Relaxed structures: Pnma Ca2Si(011) on I4/mcm Ba3SiO5(112)

1 cell of Ca2Si(011) on 1 of Ba3SiO5(112), with [100] along [11-1]; the film is strained by +0.5% and +0.2% in the plane and −0.1% along its normal. The learned potential PET-MAD placed the film on the substrate, for up to three pairs of terminations. DFT then relaxed up to 6 Å on each side of the interface, with the rest of the substrate held and the rest of the film rigid, and the same atoms of each slab alone.

The interface (30 Ba, 48 Ca, 50 O and 34 Si atoms), relaxed in r2SCAN+rVV10:
162
Lattice="7.6082 0 0 0 10.2555 0 0 0 57.6" pbc="T T F"
Ba 6.885 0.659 7.013
O 4.858 2.615 7.21
Ba 4.019 5.112 7.171
O 6.074 8.958 8.118
Ba 0.96 7.552 8.153
O 6.083 6.344 8.267
O 3.689 7.572 8.286
O 1.861 5.057 8.428
O 1.148 0.052 8.472
Si 5.267 7.684 8.719
Si 5.233 2.584 8.789
O 6.857 2.461 8.973
Ba 1.876 2.54 9.056
O 4.534 1.314 9.547
O 4.634 3.926 9.516
O 5.251 7.791 10.363
Ba 3.133 9.604 10.408
Ba 6.911 5.059 10.554
Ba 3.138 5.839 10.625
Ba 6.909 10.253 10.632
O 0.89 7.673 10.795
O 1.756 3.869 11.748
O 1.75 1.252 11.751
Ba 4.349 2.553 11.976
O 7.036 2.576 12.161
O 4.848 0 12.443
Si 1.044 2.564 12.443
O 4.848 5.128 12.443
Si 1.044 7.692 12.443
O 2.656 7.692 12.75
Ba 5.32 7.692 12.96
O 0.318 6.378 13.106
O 0.318 9.005 13.106
O 1.203 2.564 14.076
Ba 2.772 0 14.337
Ba 6.576 0.7 14.337
Ba 6.576 4.428 14.337
Ba 2.772 5.128 14.337
O 4.342 2.564 14.598
O 5.227 6.378 15.568
O 5.227 9.005 15.568
Ba 0.225 7.692 15.714
O 2.888 7.692 15.924
O 0.696 0 16.231
Si 4.5 2.564 16.231
O 0.696 5.128 16.231
Si 4.5 7.692 16.231
O 6.112 2.564 16.538
Ba 1.168 2.564 16.748
O 3.773 1.25 16.894
O 3.773 3.877 16.894
O 4.659 7.692 17.864
Ba 6.228 0 18.125
Ba 6.228 5.128 18.125
Ba 2.424 5.827 18.125
Ba 2.424 9.556 18.125
O 0.19 7.692 18.386
O 1.075 1.25 19.356
O 1.075 3.877 19.356
Ba 3.681 2.564 19.502
O 6.344 2.564 19.712
Si 0.347 2.565 20.006
Si 0.381 7.701 20.019
O 4.146 0.006 20.13
O 4.21 5.096 20.058
O 2.001 7.716 20.255
Ba 4.664 7.691 20.55
O 7.305 6.387 20.709
O 7.27 9.014 20.701
O 0.502 2.545 21.628
Ba 2.027 0.015 21.786
Ba 6.006 4.458 21.867
Ba 5.904 0.684 22.009
Ba 2.182 5.232 21.978
O 3.572 2.477 22.386
O 4.785 6.483 23.047
O 2.513 7.944 23.171
Ba 7.339 7.722 23.517
O 4.88 9.021 23.824
O 0.082 0.073 23.932
Si 3.968 7.655 23.861
Si 4.01 2.621 23.96
O 5.651 2.685 23.976
O 0.424 5.227 23.959
Ba 0.775 2.607 24.251
O 3.318 3.941 24.656
O 3.553 1.37 24.903
O 3.68 7.149 25.393
Ca 5.905 0.303 25.531
Ba 5.725 4.985 25.509
Ba 2.071 9.557 25.583
Ca 1.926 5.555 25.871
Ca 3.225 2.464 27.063
Si 7.534 7.669 27.195
Si 0.144 2.604 27.382
Ca 4.588 7.633 27.404
Si 3.873 4.974 28.587
Si 3.802 10.173 28.578
Ca 0.633 0.023 28.668
Ca 6.991 5.143 28.719
Ca 5.608 2.078 29.731
Ca 2.043 7.17 29.755
Ca 1.827 3.141 30.293
Ca 5.882 8.311 30.473
Ca 3.123 0.092 31.437
Ca 4.556 5.208 31.444
Si 0.073 0.3 31.583
Si 0.029 5.425 31.578
Si 3.879 2.65 32.802
Si 3.835 7.779 32.8
Ca 6.932 2.874 32.935
Ca 0.779 8 32.935
Ca 2.099 4.896 34.008
Ca 5.613 10.025 34.007
Ca 1.809 0.904 34.611
Ca 5.902 6.032 34.61
Ca 4.581 2.926 35.685
Ca 3.13 8.054 35.685
Si 0.029 3.147 35.815
Si 0.073 8.277 35.82
Si 3.879 0.371 37.039
Si 3.835 5.501 37.037
Ca 6.932 0.596 37.172
Ca 0.779 5.722 37.172
Ca 2.099 2.618 38.245
Ca 5.613 7.746 38.244
Ca 5.902 3.754 38.847
Ca 1.809 8.881 38.848
Ca 4.581 0.648 39.922
Ca 3.13 5.775 39.922
Si 0.029 0.868 40.052
Si 0.073 5.998 40.057
Si 3.835 3.222 41.274
Si 3.879 8.348 41.276
Ca 0.779 3.443 41.409
Ca 6.932 8.573 41.409
Ca 2.099 0.34 42.482
Ca 5.613 5.468 42.481
Ca 5.902 1.475 43.084
Ca 1.809 6.602 43.085
Ca 3.13 3.497 44.159
Ca 4.581 8.625 44.16
Si 0.073 3.72 44.294
Si 0.029 8.845 44.289
Si 3.835 0.944 45.511
Si 3.879 6.07 45.513
Ca 0.779 1.165 45.646
Ca 6.932 6.294 45.646
Ca 5.57 3.149 46.767
Ca 2.145 8.274 46.769
Ca 1.98 4.425 47.24
Ca 5.734 9.553 47.24
Ca 2.79 1.284 48.468
Si 7.456 1.326 48.518
Ca 4.925 6.41 48.474
Si 0.256 6.452 48.518
Si 4.047 3.77 49.632
Si 3.663 8.898 49.631
Ca 7.062 3.932 49.881
Ca 0.648 9.062 49.881
Ca 5.184 1.051 50.574
Ca 2.52 6.175 50.574

The strained slab of Pnma Ca2Si(011) alone (48 Ca and 24 Si atoms), relaxed in r2SCAN+rVV10:
72
Lattice="7.6082 0 0 0 10.2555 0 0 0 38.4" pbc="T T F"
Ca 6.352 0.142 7.201
Ca 1.369 5.27 7.2
Ca 3.282 2.376 7.851
Ca 4.441 7.503 7.851
Si 0.254 2.571 8.14
Si 7.469 7.7 8.14
Si 3.647 4.991 9.209
Si 4.075 10.119 9.21
Ca 6.595 5.056 9.289
Ca 1.129 10.184 9.289
Ca 5.782 1.922 10.505
Ca 1.941 7.049 10.504
Ca 1.774 3.171 10.978
Ca 5.95 8.3 10.977
Ca 3.168 0.056 12.108
Ca 4.554 5.183 12.107
Si 0.08 0.256 12.235
Si 0.035 5.381 12.23
Si 3.885 2.606 13.454
Si 3.841 7.736 13.452
Ca 6.938 2.831 13.587
Ca 0.785 7.957 13.587
Ca 2.105 4.853 14.66
Ca 5.619 9.981 14.659
Ca 1.815 0.86 15.263
Ca 5.909 5.989 15.262
Ca 4.587 2.882 16.338
Ca 3.136 8.01 16.337
Si 0.035 3.103 16.468
Si 0.08 8.233 16.472
Si 3.885 0.327 17.691
Si 3.841 5.457 17.689
Ca 6.938 0.552 17.824
Ca 0.785 5.678 17.824
Ca 2.105 2.574 18.897
Ca 5.619 7.703 18.896
Ca 5.909 3.71 19.5
Ca 1.815 8.837 19.5
Ca 4.587 0.604 20.575
Ca 3.136 5.732 20.574
Si 0.035 0.825 20.705
Si 0.08 5.955 20.709
Si 3.841 3.179 21.926
Si 3.885 8.304 21.928
Ca 0.785 3.4 22.061
Ca 6.938 8.529 22.061
Ca 2.105 0.296 23.134
Ca 5.619 5.424 23.134
Ca 5.909 1.432 23.737
Ca 1.815 6.559 23.737
Ca 3.136 3.453 24.811
Ca 4.587 8.581 24.812
Si 0.08 3.676 24.946
Si 0.035 8.802 24.942
Si 3.841 0.9 26.163
Si 3.885 6.026 26.165
Ca 0.785 1.121 26.298
Ca 6.938 6.251 26.298
Ca 5.576 3.105 27.419
Ca 2.151 8.23 27.421
Ca 1.986 4.381 27.892
Ca 5.74 9.509 27.893
Ca 2.796 1.24 29.12
Ca 4.931 6.367 29.126
Si 7.462 1.282 29.171
Si 0.262 6.408 29.17
Si 4.053 3.726 30.284
Si 3.669 8.854 30.284
Ca 7.068 3.888 30.533
Ca 0.654 9.018 30.533
Ca 5.19 1.007 31.226
Ca 2.526 6.131 31.227
